Relaxed structures: amorphous SiO2/HfO2 with an oxide layer of 75% Sc and 25% W

Each slab has the added oxide between SiO2 below and HfO2 above. Learned potentials melted, quenched and relaxed it. DFT then relaxed only its middle, for up to 12 steps.

A slab (Hf24O111Sc6Si24W2), relaxed in r2SCAN:
167
Lattice="10.5 0 0 0 10.5 0 0 0 29" pbc="T T F"
O 8.393 4.509 5.017
O 8.244 7.063 5.007
O 7.973 9.884 5.092
O 0.347 5.81 5.229
O 7.394 2.097 5.359
O 5.726 4.216 5.492
O 3.001 4.612 5.521
Si 9.213 5.822 5.544
O 9.852 1.128 5.696
Si 7.237 3.66 5.796
Si 8.273 8.459 5.849
Si 8.248 0.815 5.868
O 0.649 3.451 5.939
Si 1.443 4.853 6.032
O 4.195 2.248 6.128
Si 4.308 3.884 6.216
O 9.821 8.393 6.285
Si 0.405 1.994 6.576
O 1.873 1.411 6.826
O 1.326 9.439 7.095
Si 3.43 1.327 7.216
O 9.158 5.789 7.17
O 7.431 8.527 7.264
O 3.8 10.243 7.321
O 7.784 0.582 7.422
O 7.485 3.846 7.409
O 1.698 5.361 7.562
Si 0.031 8.687 7.688
O 4.382 4.26 7.819
O 3.086 7.684 7.883
Si 2.68 9.255 7.943
O 10.147 2.132 7.971
Si 8.338 4.94 8.267
Si 7.905 9.722 8.303
Si 1.965 6.646 8.501
O 0.535 7.417 8.558
O 9.495 9.501 8.632
O 3.798 1.893 8.688
Si 4.247 3.352 9.232
O 7.521 5.949 9.211
O 9.256 4.14 9.312
Si 10.014 2.74 9.456
O 2.395 9.576 9.526
O 6.941 9.863 9.562
O 2.628 6.221 9.873
O 5.681 3.202 10.019
O 9.23 1.592 10.28
O 0.848 3.088 10.278
O 3.255 3.704 10.495
Si 7.461 6.308 10.785
O 7.918 7.871 10.97
Si 7.108 9.255 11.036
Si 1.785 9.45 11.039
O 0.353 10.191 11.021
O 5.848 6.288 11.108
Si 1.863 3.707 11.379
Si 2.27 6.603 11.397
O 1.347 7.91 11.397
Si 9.628 0.575 11.455
Si 5.915 2.608 11.512
O 5.577 8.902 11.575
O 5.45 1.118 11.844
O 8.152 10.298 11.815
O 1.585 5.246 11.913
O 8.202 5.42 11.866
O 7.459 2.661 12.04
Si 5.174 7.353 12.088
O 2.79 10.012 12.133
O 3.614 7.038 12.197
O 5.181 3.607 12.662
O 1.651 2.932 12.789
O 9.834 1.207 12.925
Sc 4.432 10.399 13.102
Sc 7.553 4.352 13.36
Hf 7.759 1.192 13.574
O 5.814 7.382 13.553
O 6.493 10.042 13.864
Si 4.928 2.877 14.13
O 3.963 1.577 14.219
Sc 0.402 2.561 14.248
O 8.878 3.022 14.309
O 6.434 2.416 14.515
O 8.032 7.96 15.021
W 6.425 8.488 14.993
O 4.19 9.539 15.083
O 4.458 3.99 15.166
O 7.605 5.12 15.152
O 8.7 0.521 15.269
O 2.593 6.357 15.732
O 2.078 2.607 15.948
Sc 3.286 0.808 16.074
O 10.493 3.769 16.054
O 5.466 7.338 16.096
Sc 3.068 8.211 16.225
O 1.846 9.903 16.222
Hf 8.475 3.821 16.25
Hf 2.935 4.576 16.267
O 6.807 9.79 16.47
O 7.49 2.148 17.039
W 8.442 0.281 17.06
O 10.102 1.099 17.442
O 9.374 9.161 17.428
O 4.869 1.115 17.541
O 4.448 4.699 17.726
Hf 0.771 2.824 17.751
O 7.064 4.737 17.83
Sc 5.824 6.441 17.813
O 4.267 8.539 17.919
O 2.125 1.153 18.081
Hf 5.747 2.952 18.092
O 1.956 4.435 18.133
Hf 0.904 9.848 18.057
O 1.834 8.112 18.154
Hf 5.752 9.868 18.327
O 9.461 3.551 18.376
O 6.884 8.024 18.493
O 7.569 0.181 18.725
O 9.165 6.246 19.14
Hf 8.675 8.086 19.347
O 4.039 2.892 19.494
Hf 8.276 4.46 19.551
Hf 3.34 4.915 19.591
O 4.716 6.422 19.618
Hf 3.304 8.243 19.677
O 10.043 9.815 19.698
O 6.675 3.046 19.765
Hf 2.767 1.379 19.963
O 2.115 9.924 20.008
O 1.196 2.543 20.103
O 4.958 9.817 20.133
O 2.183 6.565 20.351
O 7.422 7.272 20.974
O 9.259 4.125 21.34
O 9.775 8.047 21.251
O 4.114 4.556 21.516
O 6.745 1.174 21.625
O 6.643 4.621 21.635
O 4.182 8.026 21.64
Hf 0.04 10.086 21.59
O 4.132 1.176 21.676
O 9.452 1.278 21.654
Hf 0.691 6.645 21.842
O 1.36 4.649 21.859
Hf 5.622 2.902 22.012
Hf 5.728 6.436 22.042
Hf 0.29 2.847 22.119
O 1.432 0.99 22.183
O 1.454 8.593 22.389
Hf 5.529 10.115 22.355
Hf 8.303 7.857 22.713
O 6.328 8.384 22.843
Hf 8.214 4.549 23.037
O 9.607 6.282 23.049
Hf 8.082 1.236 23.19
Hf 2.908 4.651 23.161
O 9.042 9.757 23.152
Hf 3.008 1.372 23.323
Hf 3.148 7.998 23.298
O 6.976 2.988 23.52
O 7.177 6.223 23.539
O 4.255 2.972 23.552
O 4.333 6.264 23.561
O 1.879 6.407 23.603
O 9.451 2.905 23.671
O 1.777 2.981 23.724
O 3.709 9.953 23.747
O 6.466 0.293 23.93

A slab (Hf24O111Sc6Si24W2), relaxed in r2SCAN:
167
Lattice="10.5 0 0 0 10.5 0 0 0 29" pbc="T T F"
O 4.413 2.258 5.186
O 3.94 5.146 5.236
O 2.058 3.404 5.375
O 4.41 7.723 5.49
O 2.868 0.084 5.647
O 1.858 6.798 5.645
O 5.436 10.142 5.577
Si 3.628 3.621 5.72
O 9.622 7.086 5.694
Si 4.308 0.776 5.934
O 0.536 1.276 5.883
O 7.02 7.79 5.852
Si 3.434 6.524 5.972
Si 5.616 8.594 6.141
O 0.703 9.109 6.064
O 10.113 3.799 6.215
Si 0.883 2.815 6.304
O 7.891 5.193 6.325
Si 0.564 7.515 6.322
Si 8.194 6.815 6.445
Si 1.424 10.497 6.383
O 8.135 2.381 7.036
Si 8.693 3.921 6.989
O 3.928 3.719 7.309
O 4.317 1.161 7.526
O 3.536 6.479 7.582
O 1.507 2.741 7.82
O 5.439 8.671 7.758
O 0.491 7.145 7.918
O 1.609 0.13 8.005
O 8.406 7.182 8.026
O 6.822 0.281 8.054
Si 7.302 1.797 8.32
Si 4.563 2.6 8.263
O 6.127 2.892 8.361
O 8.848 4.271 8.549
Si 1.221 1.483 8.807
Si 6.03 9.64 8.908
Si 9.74 7.282 8.964
Si 3.368 6.077 9.144
O 10.123 1.301 9.207
O 3.83 2.286 9.63
O 7.882 1.888 9.843
O 4.341 4.947 9.776
O 1.886 5.39 9.782
O 5.148 0.074 9.904
O 9.979 8.566 9.902
O 9.664 6.089 10.049
O 6.831 8.705 9.972
Si 8.799 4.734 10.062
O 3.13 7.343 10.199
O 1.563 2.101 10.277
Si 9.363 1.973 10.496
O 7.359 4.82 10.608
Sc 2.678 3.623 10.695
Si 4.652 1.318 10.792
O 9.666 3.604 10.909
Si 2.063 6.478 11.114
O 5.421 2.529 11.459
Sc 5.684 4.847 11.496
Si 6.834 8.125 11.523
Si 9.985 8.2 11.507
O 3.395 0.658 11.59
O 5.938 6.816 11.695
O 0.746 7.102 11.745
O 8.446 7.817 11.891
O 9.419 1.512 12.057
O 2.829 5.451 12.141
O 0.032 9.417 12.355
O 6.329 9.386 12.503
O 2.748 2.982 12.662
Si 2.932 1.348 12.957
Sc 9.585 3.491 13.318
Hf 9.898 0.224 13.64
O 7.718 4.062 13.553
O 5.031 4.366 13.577
O 1.583 0.839 13.671
O 4.203 1.212 13.901
O 0.973 4.671 13.866
W 2.741 4.554 14.005
Si 6.693 9.33 14.116
O 8.226 9.868 14.189
Si 6.373 4.024 14.455
O 6.304 7.793 14.505
O 10.067 2.132 14.597
O 3.368 5.93 14.937
O 6.281 2.682 15.377
O 2.738 3.254 15.354
O 5.974 10.205 15.4
Sc 1.286 1.513 15.628
O 10.474 10.207 15.586
Hf 4.816 1.317 15.677
O 6.39 5.129 15.688
Sc 5.297 6.824 15.806
O 9.637 4.262 15.973
O 2.942 0.402 16.076
O 7.044 7.511 17.142
O 4.483 8.301 17.263
O 4.45 2.974 17.35
O 0.994 5.633 17.444
Hf 10.077 9.704 17.428
O 1.09 3.179 17.454
O 4.473 5.614 17.478
O 1.244 8.493 17.451
O 8.098 10.475 17.543
O 1.059 0.578 17.611
Sc 6.169 4.314 17.555
W 9.978 4.45 17.628
O 4.832 0.336 17.65
Hf 2.859 4.273 17.735
Hf 6.333 9.372 17.704
Hf 2.894 9.672 17.702
O 8.178 5.035 17.84
O 9.591 8.006 18.646
O 9.567 2.842 18.676
O 6.543 2.709 18.789
Hf 7.902 6.805 18.901
Hf 8.056 1.393 19.037
Hf 4.658 1.766 19.039
Hf 4.526 6.987 19.035
Hf 1.051 7.054 18.958
Hf 1.055 1.845 19.087
O 2.848 2.925 19.261
O 2.854 8.122 19.284
O 2.862 0.398 19.397
O 6.208 5.546 19.426
O 2.761 5.574 19.391
O 9.95 5.588 19.438
O 6.258 8.171 19.356
O 6.375 0.278 19.511
O 9.883 0.368 19.47
O 1.071 1.488 21.11
O 4.572 1.486 21.108
O 8.072 1.486 21.108
O 1.071 6.739 21.118
O 4.57 6.737 21.113
O 8.076 6.735 21.116
O 1.073 4.213 21.31
O 4.572 4.212 21.309
O 8.075 4.211 21.308
O 1.073 9.461 21.307
O 4.574 9.46 21.305
O 8.077 9.459 21.308
Hf 2.824 0.075 21.593
Hf 6.326 0.074 21.592
Hf 9.825 0.075 21.595
Hf 2.823 5.327 21.601
Hf 6.324 5.324 21.599
Hf 9.823 5.327 21.602
Hf 1.072 2.739 22.696
Hf 4.573 2.737 22.694
Hf 8.073 2.737 22.694
Hf 1.073 7.991 22.7
Hf 4.574 7.99 22.697
Hf 8.075 7.989 22.698
O 2.825 1.444 23.064
O 6.323 1.445 23.062
O 9.82 1.443 23.067
O 2.822 3.885 23.124
O 6.323 3.885 23.122
O 9.823 3.884 23.124
O 2.829 6.696 23.073
O 6.321 6.696 23.067
O 9.821 6.694 23.076
O 2.823 9.137 23.12
O 6.325 9.137 23.119
O 9.826 9.136 23.123

A slab (Hf24O111Sc6Si24W2), relaxed in r2SCAN:
167
Lattice="10.5 0 0 0 10.5 0 0 0 29" pbc="T T F"
O 0.461 9.756 5.047
O 0.655 1.933 5.153
O 9.621 7.134 5.242
O 3.019 0.403 5.48
O 9.746 4.379 5.546
Si 1.363 0.512 5.657
Si 9.87 8.713 5.741
O 8.379 9.39 5.731
Si 10.28 2.947 6.138
Si 9.252 5.818 6.19
O 5.738 10.232 6.16
Si 4.124 10.233 6.537
O 7.651 5.815 6.596
O 3.642 8.702 6.598
O 8.962 2.128 6.676
O 4.944 6.432 6.674
Si 7.14 9.61 6.788
O 2.16 6.698 7.137
O 0.056 8.493 7.194
O 1.25 0.537 7.273
Si 3.674 7.267 7.309
Si 6.43 6.566 7.388
O 0.745 3.134 7.453
O 10.139 5.967 7.547
O 6.796 8.162 7.451
Si 0.728 7.141 7.789
O 7.773 0.113 7.901
O 4.055 0.388 8.031
Si 8.644 1.46 8.127
Si 0.999 1.764 8.31
O 10.06 1.287 8.926
O 6.143 5.999 8.91
O 3.961 7.389 8.904
O 7.935 2.559 9.118
Si 3.668 1.184 9.414
O 2.138 1.71 9.39
O 0.55 7.104 9.411
O 9.244 4.838 9.798
O 4.38 2.599 9.864
Si 4.984 6.534 9.874
Si 8.442 3.54 10.325
Si 9.933 6.273 10.324
O 3.868 0.065 10.55
O 4.269 5.246 10.47
O 8.583 7.253 10.489
Si 3.828 3.76 10.928
O 5.837 7.396 10.97
O 7.053 3.986 11.086
Si 7.358 7.864 11.32
O 7.331 9.514 11.259
O 2.332 3.804 11.389
O 9.233 2.74 11.53
O 0.194 5.92 11.652
O 6.746 1.564 12.138
Si 3.654 10.154 12.1
Si 6.381 3.147 12.281
O 4.761 3.4 12.295
O 2.829 8.844 12.372
Si 6.665 10.477 12.373
O 5.173 10.069 12.716
O 2.924 0.945 12.834
Sc 1.224 4.731 12.806
O 7.619 7.516 12.933
Si 9.58 2.852 13.128
O 0.671 2.513 13.236
O 3.837 5.976 13.446
O 9.456 4.39 13.597
O 6.679 3.897 13.703
O 7.694 10.09 13.719
Sc 2.723 7.556 13.87
O 8.701 1.898 14.083
O 1.231 6.215 14.091
Si 8.217 8.494 14.153
W 2.125 1.708 14.32
Hf 4.735 4.573 14.347
O 2.726 3.694 14.381
Sc 7.912 5.511 14.387
O 9.722 8.174 14.388
O 4.516 8.397 14.727
O 1.277 0.314 15.041
Si 7.802 0.888 14.967
O 6.047 6.034 15.083
O 6.268 1.225 15.196
O 3.565 1.568 15.434
O 7.364 8.138 15.44
Sc 0.174 6.785 15.602
O 1.825 8.079 15.703
O 1.066 2.546 15.898
W 5.538 7.785 15.998
O 8.767 5.772 16.116
O 8.557 0.312 16.224
O 4.509 4.26 16.359
Hf 2.52 3.869 16.519
Sc 5.013 0.708 16.708
O 1.148 5.294 16.697
O 4.314 6.841 16.916
O 5.68 9.348 16.977
Si 1.926 8.787 17.123
Hf 1.187 0.95 17.16
O 2.897 10.098 17.305
O 0.475 9.477 17.537
O 2.614 2.277 17.903
O 6.381 1.484 18.047
O 6.586 7.032 17.968
Hf 8.341 5.859 18.133
O 10.065 7.088 18.115
Sc 8.242 0.621 18.173
O 10.064 1.57 18.165
O 2.335 7.657 18.226
O 2.979 4.833 18.4
Hf 5.003 5.496 18.381
O 6.84 4.438 18.477
O 9.72 4.524 18.739
Hf 1.077 5.677 18.714
O 8.282 9.419 19.293
Hf 10.225 8.486 19.636
Hf 6.287 2.73 19.655
Hf 6.523 8.261 19.658
O 4.909 9.425 19.701
Hf 10.187 2.822 19.765
Hf 2.99 3.061 19.768
Hf 3.114 8.618 19.849
O 4.786 4.112 19.855
O 8.228 1.924 20.049
O 4.76 6.862 19.988
O 1.352 9.527 20.017
O 1.263 4.175 20.061
O 8.166 6.853 20.088
O 1.314 1.708 20.214
O 4.626 1.687 20.189
O 1.109 6.959 20.26
O 2.98 2.818 21.809
O 6.482 2.819 21.809
O 9.983 2.817 21.812
O 2.983 8.068 21.807
O 6.485 8.07 21.806
O 9.985 8.069 21.805
O 2.982 0.291 22.002
O 6.484 0.293 22.004
O 9.982 0.29 22.006
O 2.983 5.542 22.005
O 6.48 5.541 22.004
O 9.979 5.541 22.006
Hf 1.232 1.405 22.293
Hf 4.733 1.406 22.291
Hf 8.234 1.406 22.295
Hf 1.231 6.655 22.29
Hf 4.732 6.657 22.291
Hf 8.23 6.655 22.292
Hf 2.982 4.069 23.394
Hf 6.479 4.069 23.394
Hf 9.981 4.069 23.396
Hf 2.982 9.319 23.392
Hf 6.483 9.32 23.392
Hf 9.982 9.317 23.393
O 1.232 2.773 23.766
O 4.731 2.773 23.764
O 8.233 2.774 23.767
O 1.232 5.215 23.817
O 4.731 5.215 23.818
O 8.228 5.215 23.82
O 1.231 8.023 23.761
O 4.734 8.025 23.762
O 8.232 8.024 23.763
O 1.233 10.464 23.819
O 4.731 10.465 23.816
O 8.231 10.466 23.821

A slab (Hf24O111Sc6Si24W2), relaxed in r2SCAN:
167
Lattice="10.5 0 0 0 10.5 0 0 0 29" pbc="T T F"
O 3.448 8.718 5.025
O 0.634 7.739 5.179
O 6.03 9.548 5.154
O 8.596 8.468 5.513
O 4.009 0.845 5.621
Si 4.506 9.771 5.736
O 7.993 0.663 5.786
Si 2.166 7.961 5.75
O 9.42 3.087 5.904
Si 7.485 9.611 5.927
O 9.349 5.873 5.996
O 2.666 6.396 5.977
O 3.148 3.468 6.088
Si 9.773 7.464 6.069
O 10.472 0.589 6.17
Si 9.185 1.55 6.464
Si 3.411 1.947 6.683
Si 9.834 4.478 6.71
Si 2.521 4.906 6.685
O 0.948 4.583 6.859
O 1.863 9.152 6.865
Si 1.078 0.036 7.226
O 2.069 1.305 7.342
O 4.611 9.432 7.333
O 7.209 9.273 7.49
O 10.144 7.732 7.646
O 4.399 2.02 7.981
O 3.348 5.159 8.042
O 8.902 1.745 8.064
O 9.188 4.302 8.198
Si 5.838 8.989 8.288
O 0.243 10.16 8.566
O 5.655 7.423 8.677
Si 0.059 8.602 8.98
Si 9.156 2.949 9.123
Si 3.835 1.83 9.541
Si 3.431 4.807 9.625
O 5.879 9.804 9.687
O 2.88 0.506 9.848
O 3.078 3.243 9.822
O 9.305 8.296 9.913
O 1.46 8.55 9.879
O 0.017 2.629 9.975
O 4.919 5.299 10.107
Si 5.733 6.686 10.115
O 7.961 3.084 10.209
O 7.322 6.499 10.442
O 2.372 5.613 10.547
O 5.034 1.831 10.608
Si 1.874 9.971 10.648
O 0.479 0.2 11.043
Si 8.34 7.645 11
O 5.155 7.802 11.177
Si 5.958 9.242 11.223
Si 0.222 1.774 11.378
O 7.479 8.848 11.628
Si 8.07 2.923 11.829
Si 1.919 5.597 12.1
O 9.265 6.962 12.124
O 2.591 9.605 12.078
Si 5.365 1.514 12.167
O 9.309 1.942 12.163
O 0.426 4.959 12.191
O 5.524 10.387 12.241
O 1.442 2.16 12.331
O 6.748 2.3 12.478
O 8.353 4.394 12.48
O 1.787 7.144 12.646
Si 9.508 5.472 12.762
O 2.949 4.816 13.052
Si 2.657 8.419 13.217
O 4.283 1.912 13.265
O 4.151 8.234 13.703
Sc 2.482 1.527 13.821
O 9.581 5.92 14.3
Sc 10.328 7.954 14.444
O 1.742 8.863 14.506
O 9.068 9.312 14.546
O 4.948 5.474 14.618
O 2.052 3.259 14.913
W 3.313 4.785 14.974
Sc 5.185 7.37 15.113
O 9.292 1.848 15.387
O 2.346 6.107 15.449
O 1.517 0.804 15.566
O 7.081 7.393 15.742
O 7.281 3.873 15.832
Sc 8.484 5.795 16.001
Hf 0.634 2.507 16.094
Sc 8.081 9.128 16.178
O 4.09 0.341 16.34
O 6.97 0.767 16.295
O 9.721 7.526 16.331
Sc 2.566 9.597 16.319
W 7.906 2.319 16.425
O 9.952 4.21 16.443
O 3.935 4.119 16.617
O 4.103 7.992 16.658
Hf 5.167 0.651 17.908
O 1.292 9.008 17.908
O 8.84 2.432 18.01
O 6.337 2.514 18.018
O 1.061 2.78 18.02
O 8.932 9.404 18.028
O 8.639 5.884 18.056
O 6.339 9.365 18.06
O 5.766 5.937 18.283
O 0.76 5.951 18.291
Hf 10.068 7.755 18.334
Hf 4.902 4.004 18.402
Hf 10.033 4.307 18.483
Hf 4.936 7.893 18.476
O 3.9 2.098 18.778
O 3.891 9.79 18.844
O 3.294 4.439 19.507
O 3.328 7.451 19.594
Hf 2.179 2.521 19.677
Hf 7.357 5.942 19.708
Hf 2.155 9.342 19.689
Hf 7.673 9.527 19.709
Hf 7.575 2.295 19.806
Hf 2.043 5.962 19.796
O 8.582 4.173 19.912
O 8.642 7.643 19.861
O 1.412 0.694 20.091
O 6.145 0.698 20.067
O 8.689 0.704 20.07
O 0.837 4.148 20.206
O 6.06 4.142 20.178
O 6.134 7.712 20.2
O 0.826 7.755 20.196
O 2.036 2.446 21.848
O 7.286 2.436 21.849
O 2.038 5.934 21.843
O 7.287 5.938 21.846
O 2.038 9.438 21.847
O 7.288 9.432 21.848
O 4.761 2.436 22.042
O 10.009 2.441 22.039
O 4.763 5.936 22.039
O 10.012 5.938 22.036
O 4.762 9.435 22.039
O 10.014 9.441 22.042
Hf 0.626 0.691 22.332
Hf 5.877 0.685 22.333
Hf 0.629 4.189 22.329
Hf 5.877 4.187 22.332
Hf 0.629 7.687 22.327
Hf 5.88 7.685 22.332
Hf 3.292 2.437 23.43
Hf 8.543 2.438 23.432
Hf 3.293 5.935 23.428
Hf 8.546 5.936 23.429
Hf 3.294 9.434 23.43
Hf 8.544 9.436 23.431
O 2 0.693 23.801
O 7.249 0.686 23.802
O 2.001 4.193 23.805
O 7.252 4.19 23.802
O 2.002 7.686 23.799
O 7.253 7.687 23.806
O 4.44 0.684 23.855
O 9.69 0.689 23.857
O 4.442 4.186 23.856
O 9.693 4.188 23.855
O 4.442 7.685 23.856
O 9.694 7.686 23.852

A slab (Hf24O111Sc6Si24W2), relaxed in r2SCAN:
167
Lattice="10.5 0 0 0 10.5 0 0 0 29" pbc="T T F"
O 0.962 0.732 5.207
O 6.463 9.793 5.154
O 8.982 10.395 5.215
O 3.79 0.089 5.435
O 8.366 7.775 5.392
O 9.45 2.54 5.456
O 7.145 3.904 5.535
Si 7.912 9.303 5.733
Si 9.97 1.032 5.815
O 9.337 5.275 5.765
O 4.889 5.607 5.838
O 4.597 8.189 5.882
Si 5.062 9.721 5.992
Si 2.286 0.317 6.071
O 4.737 3.018 6.078
Si 8.681 3.822 6.103
Si 5.747 4.28 6.269
Si 9.066 6.73 6.447
Si 4.341 6.861 6.743
O 0.046 7.358 6.777
O 1.889 9.407 6.783
O 2.49 1.681 6.945
O 2.732 6.909 7.088
Si 3.699 2.698 7.268
Si 1.471 7.931 7.34
O 9.979 0.842 7.431
O 7.829 9.237 7.367
O 5.452 10.163 7.531
O 8.748 3.639 7.722
O 8.011 6.479 7.706
O 3.157 4.156 7.808
O 6.177 4.528 7.82
O 5.326 6.929 8.052
O 0.675 4.201 8.447
Si 6.609 5.971 8.427
Si 6.807 9.943 8.421
O 4.516 2.015 8.486
O 1.117 8.057 8.882
O 7.845 0.561 9.031
Si 9.473 0.771 8.97
Si 9.745 3.667 8.983
Si 2.179 4.287 9.11
O 9.818 2.197 9.643
O 6.069 9.312 9.738
O 10.367 10.177 9.778
O 2.348 5.71 9.92
Si 3.885 1.888 9.989
O 2.569 2.918 9.98
O 6.842 5.844 10.014
O 9.209 4.676 10.113
Si 0.162 8.603 10.072
O 3.779 0.277 10.249
O 3.677 8.11 10.197
O 9.238 7.981 10.455
Si 4.641 9.394 10.573
Si 2.522 7.121 10.78
Si 7.85 4.94 10.939
O 4.802 2.441 11.199
O 1.203 8.038 11.224
O 7.148 3.526 11.291
Si 5.819 3.223 12.146
O 5.049 9.314 12.121
O 8.198 5.716 12.294
O 2.947 6.587 12.261
Sc 8.767 7.523 12.281
O 5.209 4.606 12.74
O 6.233 2.352 13.461
O 7.528 8.522 13.483
O 9.62 0.91 13.59
Si 3.075 7.208 13.726
O 10.239 8.092 13.698
O 0.875 3.352 13.828
Sc 5.532 8.95 13.94
O 3.018 8.77 14.002
O 4.626 6.778 14.169
Si 5.039 5.158 14.259
Sc 8.533 9.906 14.441
O 4.222 0.792 14.452
Si 5.689 1.372 14.636
O 6.721 0.119 14.677
W 0.163 1.96 14.662
O 1.862 6.539 14.654
O 3.774 4.462 14.981
O 1.31 0.663 15.094
O 6.404 5.036 15.116
W 0.303 7.629 15.34
Sc 1.907 4.503 15.492
Sc 3.083 10.092 15.532
O 9.058 2.248 15.731
O 5.856 2.24 16.016
Sc 7.4 3.63 16
O 10.13 6.095 15.952
O 9.491 8.902 15.994
O 4.846 9.073 15.954
O 0.858 2.89 16.335
O 1.391 8.556 16.491
O 1.749 5.281 17.362
O 3.556 0.398 17.56
O 8.863 4.038 17.625
O 8.831 0.402 17.733
O 6.362 3.956 17.72
O 6.446 7.258 17.677
Hf 10.023 2.186 17.765
O 3.905 3.897 17.847
O 6.076 0.335 17.91
O 3.868 7.282 17.858
Hf 5.188 8.96 17.891
Hf 5.028 2.118 17.99
Hf 10.186 9.358 18.008
Hf 10.367 5.46 18.142
Hf 5.143 5.647 18.139
O 9.511 7.359 18.154
O 0.814 0.681 18.257
O 0.605 3.469 18.909
Hf 2.439 4.097 19.231
O 1.324 8.945 19.2
Hf 2.506 0.248 19.252
Hf 7.541 0.385 19.318
Hf 7.768 7.353 19.29
Hf 7.642 3.892 19.365
Hf 2.525 7.364 19.352
O 6.35 2.206 19.535
O 6.608 9.018 19.493
O 3.464 2.105 19.641
O 6.494 5.65 19.624
O 8.922 2.167 19.674
O 1.216 5.885 19.665
O 3.833 9.169 19.707
O 9.075 9.276 19.749
O 9.01 5.511 19.796
O 3.832 5.64 19.785
O 2.62 0.405 21.435
O 7.873 0.411 21.421
O 2.621 3.894 21.442
O 7.873 3.906 21.421
O 2.623 7.393 21.435
O 7.875 7.404 21.419
O 5.144 0.406 21.619
O 10.398 0.407 21.631
O 5.146 3.904 21.625
O 10.399 3.905 21.634
O 5.147 7.403 21.615
O 10.401 7.407 21.626
Hf 4.026 2.154 21.921
Hf 9.282 2.157 21.913
Hf 4.028 5.653 21.92
Hf 9.284 5.657 21.909
Hf 4.03 9.153 21.912
Hf 9.285 9.156 21.91
Hf 1.366 0.402 23.022
Hf 6.614 0.407 23.004
Hf 1.364 3.901 23.026
Hf 6.617 3.907 23.006
Hf 1.365 7.402 23.02
Hf 6.617 7.406 23.001
O 2.657 2.147 23.399
O 5.465 2.156 23.44
O 7.904 2.16 23.378
O 0.213 5.657 23.446
O 2.656 5.651 23.394
O 5.466 5.66 23.44
O 7.905 5.66 23.373
O 2.657 9.148 23.383
O 0.214 9.154 23.448
O 5.466 9.156 23.434
O 7.904 9.157 23.371
O 0.213 2.154 23.45
